Relaxed point defects in Ca5Ge2N6 (C2/c)

Each is one defect in a periodic cell, named by the atoms that it adds and removes. Nearby atoms may have rearranged, and its site needn't be the most stable one. Unless it was free, the lattice is the bulk crystal's, which may come from another functional.

N in place of one Ge atom (Ca30Ge11N37, charge -5), loosely relaxed in r2SCAN:
78
Lattice="10.1707 0 0.089 5.0854 9.0006 0.0445 -2.2455 0 12.7919" pbc="T T T"
Ca 5.884 4.462 0.107
Ca 9.441 4.51 0.093
Ca 10.907 7.483 0.129
Ca 0.832 1.55 0.332
N 7.615 0.231 0.772
N 2.604 3.245 0.901
N 7.684 6.281 0.854
Ge 7.855 2.163 1.107
Ge 7.791 8.227 1.117
Ge 12.821 5.172 1.228
N 4.318 5.782 1.672
N 9.455 8.688 1.72
N 9.462 2.739 1.799
N 6.357 2.791 1.997
N 6.347 8.881 2.098
N 11.365 5.8 2.18
Ca 6.148 0.575 2.821
Ca 6.123 6.678 2.889
Ca 4.792 3.871 3.228
Ca 11.273 3.474 3.413
Ca 9.642 6.718 3.38
Ca 2.904 0.61 3.733
Ca 7.982 3.54 3.747
Ca 13.119 6.583 3.758
Ca 9.918 0.739 3.887
N 3.432 2.858 4.448
N 7.8 5.869 4.429
N 12.929 8.814 4.515
N 4.756 5.846 4.8
N 9.862 8.701 4.823
N 2.242 2.372 5.037
N 9.559 2.721 4.997
Ge 6.366 5.299 5.47
Ge 11.487 8.204 5.498
N 11.501 6.2 5.64
N 6.291 8.84 5.59
N 6.396 3.359 5.651
Ca 4.679 1.686 6.198
Ca 3.064 4.358 6.262
Ca 8.167 7.511 6.375
Ca 8.39 1.428 6.536
Ca 9.98 4.209 6.638
Ge 1.737 1.248 6.714
Ca 4.705 7.523 6.652
N 11.773 8.586 7.34
N 6.587 5.711 7.352
Ge 6.633 3.744 7.501
Ge 11.653 6.642 7.518
N 1.464 2.87 7.694
N 3.153 0.409 7.782
N 3.068 6.042 8.119
N 8.231 3.208 8.225
N -0.174 0.07 8.461
N 5.161 3.146 8.468
N 10.16 6.236 8.534
Ca 10.023 8.607 9.059
Ca 4.962 5.417 9.21
Ca -0.12 2.221 9.264
Ca 3.158 2.322 9.285
Ca 3.154 8.17 9.479
Ca 8.44 5.228 9.643
Ca 6.779 8.45 9.723
Ca 1.715 5.364 10.036
Ca 6.855 2.432 10.143
N 6.586 0.155 10.776
N 6.695 6.183 10.832
N 1.656 3.168 10.95
N 3.51 0.284 11.043
N 3.576 6.253 11.183
N 8.667 3.256 11.314
Ge 5.137 0.799 11.738
Ge 0.145 3.754 11.843
Ge 5.232 6.824 11.789
N 5.364 2.728 12.071
N 5.319 8.748 12.071
N 10.343 5.71 12.155
Ca 2.066 1.463 12.647
Ca 12.173 7.519 12.784

N in place of one Ge atom (Ca30Ge11N37, charge -2, atomic moments summing to 0.6 μB), loosely relaxed in r2SCAN:
78
Lattice="10.1707 0 0.089 5.0854 9.0006 0.0445 -2.2455 0 12.7919" pbc="T T T"
Ca 5.774 4.455 0.057
Ca 10.863 7.518 0.16
Ca 10.933 1.55 0.341
N 7.617 0.302 0.834
N 2.581 3.385 0.92
N 7.772 6.306 0.852
Ge 7.741 2.236 1.113
Ge 12.835 5.368 1.129
Ge 7.754 8.259 1.113
N 4.323 5.802 1.666
N 9.366 2.787 1.756
N 9.365 8.812 1.771
N 6.237 8.764 2.034
N 6.274 2.858 2.086
N 11.404 6.055 2.102
Ca 6.151 0.565 2.827
Ca 11.119 3.809 2.775
Ca 6.199 6.46 2.812
Ca 4.385 3.703 3.122
Ca 9.6 6.8 3.357
Ca -0.219 0.68 3.649
Ca 2.777 0.647 3.826
Ca 8.063 3.387 3.814
Ca 13.134 6.601 3.787
N 1.268 2.339 4.361
N 2.479 3.039 4.395
N 7.878 5.7 4.456
N 12.994 8.884 4.578
N 10.219 2.878 4.832
N 4.749 5.589 4.754
N 9.858 8.805 4.845
Ge 6.392 5.114 5.421
Ge 11.497 8.284 5.507
N 6.504 3.171 5.687
N 11.548 6.337 5.69
N 6.394 8.834 5.651
Ca 3.073 4.376 6.344
Ca 8.215 7.417 6.42
Ca 8.467 1.305 6.648
Ca 4.783 1.462 6.602
Ca 4.796 7.371 6.559
Ca 10.044 4.347 6.664
Ge 1.512 0.874 7.181
N 6.558 5.627 7.293
N 11.699 8.736 7.385
N 1.618 2.76 7.538
Ge 6.687 3.694 7.512
Ge 11.718 6.77 7.549
N 3.125 0.216 8.007
N 3.152 6.196 8.135
N 8.324 3.204 8.191
N -0.016 0.217 8.283
N 5.214 3.083 8.488
N 10.235 6.176 8.503
Ca 4.989 5.359 9.232
Ca 10.042 8.467 9.25
Ca -0.018 2.382 9.266
Ca 3.229 2.294 9.395
Ca 3.36 8.264 9.588
Ca 8.487 5.248 9.672
Ca 6.835 8.443 9.923
Ca 6.885 2.411 10.135
Ca 1.755 5.468 10.078
N 6.698 6.175 10.809
N 6.675 0.161 10.858
N 1.677 3.224 10.958
N 3.555 0.275 11.12
N 3.607 6.279 11.196
N 8.696 3.26 11.293
Ge 5.185 0.802 11.793
Ge 0.151 3.81 11.846
Ge 5.255 6.813 11.808
N 5.325 8.761 12.028
N 5.306 2.755 12.054
N 10.339 5.777 12.067
Ca 2.078 1.486 12.68
Ca 7.057 4.519 12.738
Ca 2.12 7.631 12.797

N in place of one Ge atom (Ca30Ge11N37, charge -4, atomic moments summing to 0.6 μB), loosely relaxed in r2SCAN:
78
Lattice="10.1707 0 0.089 5.0854 9.0006 0.0445 -2.2455 0 12.7919" pbc="T T T"
Ca 5.819 4.483 0.094
Ca 10.877 7.5 0.137
Ca 10.97 1.579 0.386
N 7.608 0.257 0.785
N 2.576 3.308 0.892
N 7.71 6.325 0.89
Ge 7.751 2.195 1.075
Ge 7.747 8.292 1.129
Ge 12.78 5.25 1.189
N 9.357 2.795 1.702
N 4.278 5.781 1.68
N 9.396 8.786 1.737
N 6.235 2.774 1.987
N 11.301 5.895 2.107
N 6.271 8.873 2.079
Ca 6.163 0.506 2.848
Ca 6.085 6.628 2.876
Ca 11.021 3.622 3.107
Ca 4.538 3.764 3.162
Ca 9.512 6.766 3.262
Ca 7.915 3.504 3.737
Ca 2.858 0.675 3.838
Ca 9.889 0.737 3.818
Ca 13.048 6.47 3.797
N 2.602 3.055 4.215
N 7.768 5.829 4.413
N 12.973 8.739 4.552
N 4.733 5.697 4.78
N 9.869 8.618 4.812
N 9.639 2.749 4.869
N 3.57 2.52 4.973
Ge 6.363 5.19 5.45
Ge 11.489 8.151 5.505
N 6.353 8.923 5.582
N 6.507 3.261 5.701
N 11.549 6.198 5.736
Ca 3.096 4.335 6.326
Ca 8.388 1.498 6.428
Ca 8.183 7.445 6.36
Ca 4.833 1.484 6.474
Ca 10.057 4.205 6.549
Ca 4.709 7.455 6.535
Ge 1.491 0.905 7.143
N 6.555 5.676 7.327
N 11.719 8.636 7.364
Ge 6.659 3.728 7.529
N 1.555 2.769 7.556
Ge 11.697 6.678 7.573
N 3.104 0.226 7.965
N 8.272 3.206 8.228
N 3.147 6.153 8.162
N 0.004 0.195 8.29
N 5.192 3.11 8.507
N 10.225 6.167 8.57
Ca -0.062 2.366 9.244
Ca 4.981 5.378 9.245
Ca 10.021 8.479 9.175
Ca 3.198 2.293 9.341
Ca 3.293 8.279 9.466
Ca 8.449 5.236 9.629
Ca 6.815 8.449 9.899
Ca 6.859 2.433 10.142
Ca 1.748 5.448 10.093
N 6.642 0.15 10.799
N 1.665 3.208 10.931
N 6.701 6.191 10.856
N 3.527 0.252 11.098
N 3.595 6.292 11.208
N 8.678 3.262 11.293
Ge 5.16 0.782 11.743
Ge 0.147 3.784 11.83
Ge 5.24 6.833 11.827
N 5.279 2.728 12.028
N 10.343 5.747 12.12
N 5.314 8.772 12.05
Ca 2.109 1.516 12.703
Ca 7.136 4.535 12.802
Ca 12.204 7.579 12.834

Ca in place of one N atom (Ca31Ge12N35, charge +1), loosely relaxed in r2SCAN:
78
Lattice="10.1707 0 0.089 5.0854 9.0006 0.0445 -2.2455 0 12.7919" pbc="T T T"
Ca 10.717 1.449 0.139
Ca 5.605 4.302 0.105
N 7.813 0.35 0.942
N 2.59 3.215 0.882
N 7.846 6.346 0.975
Ge 7.782 8.285 1.106
Ge 7.712 2.31 1.162
Ge 12.808 5.191 1.204
N 9.449 8.89 1.555
N 4.268 5.739 1.741
N 9.346 2.833 1.804
N 11.341 5.924 2.074
N 6.25 2.869 2.168
N 6.47 8.876 2.303
Ca 3.138 1.629 2.722
Ca 6.139 6.481 2.673
Ca 6.161 0.535 2.77
Ca 11.04 3.802 2.997
Ca 9.546 0.8 3.246
Ca 9.559 6.839 3.158
Ca 4.78 3.995 3.594
Ca 7.99 3.591 3.844
Ca 13.047 6.509 3.867
N 2.746 3.457 4.354
N 7.88 5.992 4.526
N 12.843 8.882 4.525
Ca 7.325 8.437 4.602
N 9.671 8.819 4.766
N 9.856 2.698 4.905
N 4.892 6.139 4.857
Ge 1.525 2.191 5.174
Ge 11.339 8.286 5.447
N 6.265 3.484 5.617
Ge 6.44 5.459 5.562
N 11.348 6.351 5.73
Ca 8.292 1.401 6.437
Ca 4.613 1.457 6.539
Ca 3.306 4.413 6.483
Ca 10.077 4.283 6.61
Ca 8.728 7.136 6.828
Ca 4.628 7.458 6.821
N 1.7 2.563 7.163
Ge 1.525 0.509 7.268
N 11.552 8.737 7.311
Ge 6.604 3.753 7.48
N 6.616 5.724 7.461
Ge 11.702 6.795 7.562
N 3.194 0.113 8.087
N 8.245 3.181 8.099
N 3.128 6.215 8.184
N 5.115 3.132 8.426
N 0.069 0.139 8.494
N 10.22 6.168 8.543
Ca -0.07 2.365 9.156
Ca 10.157 8.483 9.345
Ca 3.223 2.217 9.37
Ca 4.962 5.33 9.369
Ca 8.435 5.19 9.664
Ca 3.504 8.275 9.921
Ca 6.9 8.312 9.985
Ca 6.818 2.406 10.076
Ca 1.733 5.435 10.089
N 1.594 3.147 10.81
N 6.705 6.122 10.936
N 6.734 0.186 10.96
N 3.633 0.206 11.163
N 8.655 3.191 11.236
N 3.587 6.155 11.307
Ge 0.113 3.711 11.808
Ge 5.223 0.795 11.894
Ge 5.228 6.708 11.919
N 5.16 8.682 12.043
N 5.263 2.743 12.09
N 10.386 5.651 12.128
Ca 2.017 1.395 12.444
Ca 7.101 4.492 12.798
Ca 12.092 7.438 12.835
Ca 8.586 7.389 12.885

Ca in place of one N atom (Ca31Ge12N35, charge +3), loosely relaxed in r2SCAN:
78
Lattice="10.1707 0 0.089 5.0854 9.0006 0.0445 -2.2455 0 12.7919" pbc="T T T"
Ca 5.622 4.375 0.09
Ca 10.748 7.33 0.203
N 2.767 3.29 0.814
N 7.737 6.234 0.864
N 7.791 0.302 1.025
Ge 7.805 2.248 1.131
Ge 7.776 8.19 1.113
Ge 12.798 5.242 1.183
N 9.495 2.738 1.699
N 4.246 5.795 1.763
N 9.379 8.738 1.787
N 6.288 8.789 2.016
N 11.294 5.72 2.203
N 6.548 3.004 2.284
Ca 8.514 4.755 2.385
Ca 11.44 3.359 2.715
Ca 6.06 0.607 2.792
Ca 6.08 6.589 2.831
Ca 9.505 0.578 2.949
Ca 4.591 3.755 3.387
Ca 2.872 0.516 3.733
Ca 13.112 6.632 3.792
Ca 9.925 6.802 3.789
Ca 7.76 2.739 4.4
N 7.827 0.209 4.541
N 2.738 2.81 4.454
N 8.049 5.524 4.544
N 4.845 5.912 4.772
N 9.85 8.873 4.955
Ge 1.12 2.238 5.277
Ge 6.427 5.247 5.442
N 1.307 0.262 5.645
N 11.546 6.469 5.638
Ge 11.53 8.483 5.594
N 6.003 3.374 5.668
Ca 3.236 4.426 6.345
Ca 4.572 1.596 6.582
Ca 9.862 4.539 6.625
Ca 4.892 7.39 6.63
Ca 8.37 7.497 6.594
Ca 8.652 1.102 6.856
N 1.362 2.749 7.147
N 6.659 5.68 7.322
Ge 1.554 0.823 7.445
Ge 6.589 3.693 7.463
Ge 11.764 6.786 7.516
N 11.789 8.739 7.48
N 8.286 3.158 7.949
N 3.185 6.174 8.097
N 3.159 0.286 8.176
N 0.051 0.199 8.424
N 10.214 6.182 8.396
N 5.207 3.095 8.538
Ca 0.023 2.499 9.189
Ca 4.983 5.331 9.273
Ca 10.114 8.412 9.344
Ca 8.383 5.268 9.478
Ca 3.439 8.177 9.718
Ca 3.528 2.228 9.859
Ca 6.942 2.245 9.961
Ca 1.751 5.419 10.019
Ca 6.865 8.427 10.102
N 1.683 3.169 10.845
N 6.704 6.123 10.837
N 6.764 0.095 10.98
N 8.754 3.174 11.125
N 3.588 6.154 11.217
N 3.636 0.15 11.285
Ge 0.179 3.76 11.786
Ge 5.228 6.699 11.824
Ge 5.265 0.68 11.933
N 5.317 8.647 12.036
N 5.289 2.654 12.062
N 10.344 5.702 12.116
Ca 7.173 4.342 12.389
Ca 1.955 1.409 12.697
Ca 2.021 7.416 12.733
Ca 8.624 1.314 12.799

Ca in place of one N atom (Ca31Ge12N35, charge +5), loosely relaxed in r2SCAN:
78
Lattice="10.1707 0 0.089 5.0854 9.0006 0.0445 -2.2455 0 12.7919" pbc="T T T"
Ca 5.649 4.368 0.065
Ca 10.764 7.362 0.209
N 2.787 3.306 0.806
N 7.694 6.234 0.864
N 7.756 0.295 1.023
Ge 7.755 8.191 1.073
Ge 7.779 2.248 1.153
Ge 12.771 5.258 1.161
N 9.442 2.677 1.844
N 4.198 5.829 1.774
N 9.355 8.735 1.761
N 6.289 8.808 2.002
N 11.232 5.68 2.155
N 6.493 3.008 2.257
Ca 8.524 4.767 2.376
Ca 11.428 3.327 2.62
Ca 6.022 0.615 2.771
Ca 6.066 6.6 2.781
Ca 9.411 0.452 2.856
Ca 4.595 3.825 3.28
Ca 2.886 0.511 3.619
Ca 9.9 6.827 3.742
Ca 13.08 6.567 3.831
N 2.717 2.953 4.346
Ca 7.652 2.739 4.375
N 7.827 0.252 4.576
N 8.111 5.451 4.561
N 4.887 5.956 4.758
N 9.824 8.928 4.903
Ge 6.466 5.268 5.428
Ge 1.586 2.214 5.491
Ge 11.493 8.493 5.548
N 1.34 0.375 5.633
N 11.453 6.513 5.625
N 5.95 3.413 5.693
Ca 3.548 4.464 6.443
Ca 9.909 4.588 6.628
Ca 4.943 7.422 6.618
Ca 8.534 7.452 6.637
Ca 4.75 1.51 6.709
Ca 8.527 1.056 6.92
N 1.448 2.792 7.225
N 6.661 5.722 7.307
Ge 1.546 0.763 7.534
Ge 6.616 3.744 7.471
Ge 11.768 6.818 7.493
N 11.648 8.772 7.453
N 8.312 3.171 7.914
N 3.219 6.256 8.044
N 3.171 0.264 8.181
N 0.035 0.194 8.42
N 10.234 6.174 8.388
N 5.207 3.161 8.537
Ca -0.013 2.491 9.221
Ca 5.023 5.395 9.276
Ca 10.136 8.371 9.418
Ca 8.44 5.27 9.549
Ca 3.474 8.185 9.797
Ca 3.53 2.238 9.853
Ca 6.906 2.296 10.012
Ca 1.783 5.389 9.969
Ca 6.885 8.407 10.151
N 1.679 3.157 10.827
N 6.728 6.115 10.863
N 6.776 0.119 10.997
N 8.752 3.178 11.138
N 3.596 6.133 11.187
N 3.646 0.179 11.279
Ge 0.19 3.763 11.778
Ge 5.227 6.676 11.823
Ge 5.27 0.7 11.945
N 5.282 8.635 12
N 5.339 2.673 12.089
N 10.343 5.705 12.084
Ca 7.215 4.379 12.44
Ca 1.945 1.425 12.688
Ca 2.004 7.379 12.691
Ca 8.597 1.286 12.771

Ca in place of one N atom (Ca31Ge12N35, charge -1), loosely relaxed in r2SCAN:
78
Lattice="10.1707 0 0.089 5.0854 9.0006 0.0445 -2.2455 0 12.7919" pbc="T T T"
Ca 10.699 1.446 0.131
Ca 5.574 4.304 0.164
N 2.589 3.218 0.85
N 7.79 0.32 0.916
N 7.824 6.376 0.981
Ge 7.771 8.323 1.119
Ge 7.67 2.277 1.191
Ge 12.818 5.183 1.217
N 9.459 8.906 1.529
N 9.32 2.798 1.796
N 4.269 5.748 1.766
N 11.316 5.884 2.063
N 6.207 2.8 2.209
N 6.467 8.921 2.309
Ca 3.298 1.784 2.669
Ca 6.132 6.508 2.719
Ca 6.203 0.434 2.793
Ca 11.032 3.744 2.967
Ca 9.49 6.793 3.108
Ca 9.577 0.804 3.28
Ca 7.982 3.606 3.921
Ca 5.046 3.958 3.947
Ca 13.037 6.273 3.92
N 2.814 3.579 4.328
N 7.768 5.91 4.375
Ca 7.434 8.628 4.632
N 12.963 8.714 4.561
N 9.779 8.739 4.736
N 9.927 2.712 4.886
N 4.741 5.932 5.135
Ge 1.633 2.29 5.202
Ge 11.411 8.209 5.451
N 6.416 2.898 5.641
Ge 6.461 6.294 5.764
N 11.339 6.29 5.807
Ca 8.197 1.486 6.365
Ca 4.688 1.445 6.486
Ca 3.329 4.487 6.546
Ca 4.243 7.724 6.621
Ca 10.048 4.242 6.651
Ca 8.843 7.145 6.778
Ge 1.414 0.543 7.203
N 1.67 2.713 7.22
Ge 6.634 3.691 7.315
N 11.61 8.689 7.318
N 6.866 5.562 7.512
Ge 11.681 6.764 7.628
N 3.139 0.109 7.967
N 8.233 3.084 8.134
N 3.129 6.265 8.237
N 5.088 3.186 8.366
N 0.073 0.095 8.526
N 10.206 6.198 8.62
Ca -0.114 2.323 9.171
Ca 3.143 2.277 9.215
Ca 5.032 5.4 9.25
Ca 10.13 8.529 9.312
Ca 8.362 5.16 9.547
Ca 3.481 8.259 9.899
Ca 6.928 8.277 9.887
Ca 6.779 2.433 10.014
Ca 1.744 5.422 10.112
N 1.553 3.144 10.792
N 6.715 0.21 10.937
N 6.706 6.133 10.95
N 3.625 0.191 11.124
N 8.605 3.209 11.257
N 3.582 6.159 11.329
Ge 0.079 3.73 11.793
Ge 5.203 0.803 11.876
Ge 5.22 6.728 11.918
N 5.141 8.705 12.05
N 5.213 2.74 12.123
N 10.415 5.661 12.149
Ca 2.004 1.376 12.37
Ca 7.041 4.464 12.78
Ca 8.563 7.363 12.846
Ca 12.079 7.436 12.844

Ca in place of one N atom (Ca31Ge12N35, charge +2, atomic moments summing to 0.6 μB), loosely relaxed in r2SCAN:
78
Lattice="10.1707 0 0.089 5.0854 9.0006 0.0445 -2.2455 0 12.7919" pbc="T T T"
Ca 10.701 1.44 0.119
Ca 5.591 4.298 0.108
N 7.825 0.346 0.939
N 2.607 3.212 0.89
N 7.827 6.352 0.982
Ge 7.786 8.283 1.102
Ge 7.704 2.309 1.161
Ge 12.81 5.189 1.204
N 9.469 8.871 1.522
N 9.339 2.833 1.814
N 4.263 5.74 1.753
N 11.339 5.881 2.091
N 6.246 2.861 2.182
N 6.509 8.908 2.34
Ca 3.205 1.622 2.627
Ca 6.132 6.488 2.688
Ca 6.167 0.519 2.763
Ca 11.08 3.735 2.992
Ca 9.558 6.815 3.138
Ca 9.516 0.781 3.202
Ca 4.778 3.957 3.62
Ca 7.996 3.607 3.826
Ca 13.057 6.551 3.836
N 2.793 3.197 4.427
N 7.863 6.026 4.53
N 12.856 8.877 4.521
Ca 7.386 8.467 4.586
N 9.69 8.808 4.752
N 9.859 2.694 4.911
N 4.851 6.076 4.868
Ge 1.441 2.217 5.321
Ge 11.351 8.269 5.435
N 6.308 3.48 5.619
Ge 6.433 5.461 5.562
N 11.372 6.33 5.724
Ca 8.254 1.414 6.44
Ca 4.662 1.483 6.494
Ca 3.299 4.424 6.515
Ca 10.001 4.326 6.657
Ca 8.735 7.147 6.818
Ca 4.602 7.462 6.793
Ge 1.533 0.606 7.297
N 1.622 2.657 7.257
N 11.552 8.736 7.292
Ge 6.607 3.775 7.487
N 6.619 5.747 7.455
Ge 11.702 6.795 7.558
N 3.191 0.15 8.034
N 8.236 3.195 8.121
N 3.131 6.231 8.185
N 0.065 0.145 8.422
N 5.102 3.152 8.406
N 10.211 6.186 8.537
Ca -0.09 2.371 9.18
Ca 10.17 8.51 9.322
Ca 3.236 2.24 9.388
Ca 4.963 5.342 9.369
Ca 8.451 5.199 9.702
Ca 3.507 8.279 9.915
Ca 6.911 8.289 9.958
Ca 6.806 2.43 10.089
Ca 1.73 5.431 10.082
N 1.593 3.144 10.815
N 6.739 0.192 10.949
N 6.703 6.124 10.943
N 3.641 0.194 11.133
N 8.653 3.191 11.253
N 3.582 6.154 11.303
Ge 0.116 3.706 11.817
Ge 5.225 0.787 11.887
Ge 5.22 6.705 11.92
N 5.148 8.682 12.038
N 5.247 2.734 12.091
N 10.383 5.647 12.13
Ca 2.021 1.373 12.404
Ca 7.103 4.499 12.819
Ca 12.093 7.423 12.816
Ca 8.598 7.379 12.872

Ca in place of one N atom (Ca31Ge12N35, charge +4, atomic moments summing to 0.6 μB), loosely relaxed in r2SCAN:
78
Lattice="10.1707 0 0.089 5.0854 9.0006 0.0445 -2.2455 0 12.7919" pbc="T T T"
Ca 5.649 4.381 0.08
Ca 10.768 7.362 0.207
N 2.763 3.293 0.808
N 7.711 6.235 0.862
N 7.764 0.306 1.025
Ge 7.794 2.258 1.144
Ge 7.771 8.193 1.095
Ge 12.782 5.245 1.173
N 9.472 2.707 1.782
N 4.218 5.808 1.773
N 9.372 8.735 1.779
N 6.29 8.8 2.006
N 11.254 5.695 2.174
N 6.522 3.019 2.268
Ca 8.547 4.776 2.376
Ca 11.44 3.338 2.674
Ca 6.036 0.631 2.789
Ca 6.076 6.593 2.802
Ca 9.451 0.51 2.888
Ca 4.605 3.797 3.34
Ca 2.875 0.507 3.691
Ca 13.094 6.593 3.819
Ca 9.91 6.828 3.761
Ca 7.722 2.755 4.384
N 2.754 2.867 4.409
N 8.079 5.495 4.545
N 7.826 0.239 4.557
N 4.869 5.941 4.768
N 9.838 8.907 4.927
Ge 1.322 2.237 5.376
Ge 6.451 5.266 5.436
N 1.317 0.323 5.643
N 11.487 6.502 5.63
Ge 11.512 8.492 5.567
N 5.977 3.399 5.677
Ca 3.424 4.419 6.418
Ca 4.672 1.54 6.648
Ca 9.912 4.561 6.622
Ca 4.934 7.408 6.633
Ca 8.48 7.457 6.627
Ca 8.596 1.078 6.882
N 1.436 2.764 7.198
N 6.669 5.705 7.317
Ge 1.562 0.799 7.489
Ge 6.606 3.723 7.464
Ge 11.769 6.807 7.501
N 11.715 8.766 7.464
N 8.303 3.166 7.924
N 3.205 6.22 8.065
N 3.175 0.267 8.175
N 0.053 0.201 8.426
N 10.227 6.179 8.39
N 5.204 3.135 8.528
Ca 0.01 2.498 9.202
Ca 5.004 5.366 9.276
Ca 10.132 8.389 9.389
Ca 8.41 5.269 9.508
Ca 3.461 8.189 9.758
Ca 3.527 2.24 9.853
Ca 6.926 2.277 9.982
Ca 1.771 5.408 9.994
Ca 6.881 8.422 10.126
N 1.682 3.167 10.837
N 6.715 6.123 10.848
N 6.777 0.115 10.993
N 8.756 3.184 11.123
N 3.595 6.155 11.199
N 3.649 0.178 11.279
Ge 0.185 3.766 11.782
Ge 5.23 6.698 11.825
Ge 5.274 0.704 11.94
N 5.307 8.65 12.02
N 5.324 2.675 12.077
N 10.351 5.707 12.103
Ca 7.206 4.37 12.411
Ca 1.95 1.423 12.692
Ca 2.012 7.4 12.714
Ca 8.619 1.31 12.787

Ca in place of one N atom (Ca31Ge12N35, charge -2, atomic moments summing to 0.4 μB), loosely relaxed in r2SCAN:
78
Lattice="10.1707 0 0.089 5.0854 9.0006 0.0445 -2.2455 0 12.7919" pbc="T T T"
Ca 10.733 1.459 0.179
Ca 5.627 4.351 0.214
N 7.803 0.32 0.933
N 2.599 3.224 0.85
N 7.814 6.39 0.956
Ge 7.796 8.345 1.053
Ge 7.688 2.277 1.202
Ge 12.822 5.182 1.228
N 9.478 8.895 1.529
N 9.33 2.828 1.788
N 4.272 5.755 1.778
N 1.376 0.017 2.098
N 11.319 5.888 2.072
N 6.209 2.797 2.196
Ca 3.237 1.756 2.672
Ca 6.088 6.619 2.739
Ca 6.189 0.449 2.811
Ca 11.016 3.758 3.002
Ca 9.465 6.8 3.101
Ca 9.582 0.755 3.32
Ca 7.964 3.614 3.908
Ca 13.045 6.283 3.938
Ca 5.032 3.937 3.952
N 2.795 3.539 4.332
N 7.721 5.912 4.329
N 12.891 8.692 4.546
Ca 7.349 8.62 4.606
N 9.713 8.738 4.752
N 9.885 2.761 4.901
Ge 1.569 2.269 5.212
N 4.705 5.803 5.232
Ge 11.354 8.2 5.448
N 6.432 2.853 5.631
Ge 6.441 6.263 5.747
N 11.307 6.28 5.812
Ca 8.206 1.455 6.346
Ca 4.68 1.441 6.503
Ca 3.252 4.477 6.546
Ca 4.275 7.736 6.52
Ca 10.002 4.26 6.67
Ca 8.796 7.188 6.811
Ge 1.484 0.491 7.213
N 1.64 2.701 7.243
Ge 6.651 3.658 7.3
N 11.562 8.69 7.316
N 6.956 5.517 7.473
Ge 11.668 6.774 7.626
N 3.18 0.138 8.078
N 8.233 3.032 8.146
N 3.116 6.283 8.231
N 5.096 3.209 8.36
N 0.094 0.058 8.494
N 10.204 6.194 8.631
Ca -0.086 2.292 9.147
Ca 3.164 2.292 9.225
Ca 5.065 5.448 9.163
Ca 10.14 8.509 9.351
Ca 8.372 5.141 9.54
Ca 3.493 8.259 9.87
Ca 6.789 2.438 10.019
Ca 6.924 8.317 9.956
Ca 1.76 5.419 10.108
N 1.564 3.141 10.793
N 6.712 6.108 10.916
N 6.742 0.214 10.952
N 3.652 0.185 11.168
N 8.616 3.217 11.262
N 3.583 6.174 11.321
Ge 0.093 3.731 11.791
Ge 5.231 0.806 11.893
Ge 5.237 6.721 11.883
N 5.239 8.701 11.963
N 5.221 2.742 12.131
N 10.43 5.665 12.158
Ca 2.075 1.42 12.405
Ca 7.054 4.465 12.768
Ca 12.09 7.445 12.847
Ca 8.59 7.375 12.874

Ca in place of one Ge atom (Ca31Ge11N36, charge -2), loosely relaxed in r2SCAN:
78
Lattice="10.1707 0 0.089 5.0854 9.0006 0.0445 -2.2455 0 12.7919" pbc="T T T"
Ca 10.961 1.505 0.143
Ca 5.815 4.498 0.134
Ca 10.948 7.47 0.213
N 2.544 3.291 0.808
N 7.773 0.285 0.905
N 7.655 6.293 0.94
Ge 7.767 2.25 1.013
Ge 7.755 8.259 1.138
Ge 12.859 5.227 1.156
N 9.396 2.814 1.638
N 4.321 5.765 1.726
N 9.401 8.749 1.785
N 6.251 2.807 1.929
N 11.369 5.845 2.101
N 6.278 8.926 2.072
Ca 6.131 0.595 2.849
Ca 11.259 3.54 2.877
Ca 6.084 6.708 2.906
Ca 9.469 0.81 3.164
Ca 9.642 6.787 3.336
Ca 4.718 3.808 3.392
Ca 7.941 3.783 3.428
Ca 2.907 0.651 3.699
Ca 13.043 6.468 3.802
N 2.923 2.938 4.284
N 7.868 5.889 4.515
N 12.915 8.766 4.507
N 9.434 2.826 4.724
N 4.774 5.897 4.852
N 9.844 8.815 4.863
Ca 1.195 2.268 5.506
Ge 6.383 5.325 5.491
Ge 11.444 8.228 5.519
N 6.256 3.358 5.594
N 11.394 6.256 5.648
N 6.558 8.982 5.794
Ca 8.085 1.607 6.15
Ca 9.463 4.637 6.305
Ca 3.295 4.396 6.404
Ca 8.289 7.504 6.422
Ca 4.651 7.685 6.472
Ca 4.501 1.536 6.553
N 6.74 5.655 7.352
N 11.725 8.612 7.378
Ge 1.659 0.643 7.53
Ge 6.607 3.711 7.464
Ge 11.699 6.64 7.504
N 1.934 2.564 7.635
N 8.255 3.141 8.046
N 3.181 6.164 8.066
N 3.261 0.028 8.215
N 0.135 0.12 8.508
N 5.169 3.166 8.473
N 10.261 6.045 8.505
Ca 0.012 2.466 9.086
Ca 5.037 5.46 9.218
Ca 10.144 8.315 9.323
Ca 8.393 5.239 9.507
Ca 3.358 8.253 9.507
Ca 3.369 2.233 9.592
Ca 6.906 2.38 10.044
Ca 1.819 5.37 10.03
Ca 6.889 8.433 10.175
N 6.759 0.137 10.878
N 1.691 3.167 10.917
N 6.729 6.161 10.908
N 8.719 3.284 11.142
N 3.629 6.254 11.166
N 3.629 0.21 11.269
Ge 5.278 0.747 11.823
Ge 0.166 3.793 11.762
Ge 5.246 6.773 11.862
N 5.337 2.709 11.961
N 10.437 5.751 12.099
N 5.309 8.721 12.089
Ca 7.216 4.523 12.712
Ca 2.094 7.512 12.717
Ca 2.11 1.559 12.798
